Relaxed crystal structures

Ni2ZnSi (P21), relaxed in r2SCAN:
{"group": "P2_1", "cell": {"a": 4.541, "b": 4.49, "c": 4.488, "beta": 92.71}, "sites": [["Ni", "2a", 0.127, 0.145, 0.881], ["Ni", "2a", 0.3468, 0.863, 0.4139], ["Si", "2a", 0.8379, 0.8409, 0.598], ["Zn", "2a", 0.6443, 0.1478, 0.0815]]}

NbZnGa2 (I-4m2), relaxed in r2SCAN:
{"group": "I-4m2", "cell": {"a": 3.738, "c": 8.939}, "sites": [["Nb", "2a", 0, 0, 0], ["Ga", "2b", 0, 0, 0.5], ["Zn", "2c", 0, 0.5, 0.25], ["Ga", "2d", 0, 0.5, 0.75]]}

Nb2ZnSi (I4/mcm), relaxed in r2SCAN:
{"group": "I4/mcm", "cell": {"a": 6.518, "c": 11.905}, "sites": [["Nb", "16l", 0.1688, 0.6688, 0.1498], ["Zn", "4c", 0, 0, 0], ["Zn", "4a", 0, 0, 0.25], ["Si", "8h", 0.3704, 0.8704, 0]]}

Nb5ZnSi2 (I4/mcm), relaxed in r2SCAN:
{"group": "I4/mcm", "cell": {"a": 6.664, "c": 11.753}, "sites": [["Nb", "16l", 0.1654, 0.6654, 0.1492], ["Nb", "4c", 0, 0, 0], ["Zn", "4a", 0, 0, 0.25], ["Si", "8h", 0.3711, 0.8711, 0]]}

Ni2ZnSi (P21/m), relaxed in r2SCAN:
{"group": "P2_1/m", "cell": {"a": 4.887, "b": 3.914, "c": 4.856, "beta": 84.58}, "sites": [["Ni", "2e", 0.0558, 0.25, 0.1589], ["Ni", "2e", 0.5672, 0.25, 0.3551], ["Si", "2e", 0.1556, 0.25, 0.6275], ["Zn", "2e", 0.634, 0.25, 0.8615]]}
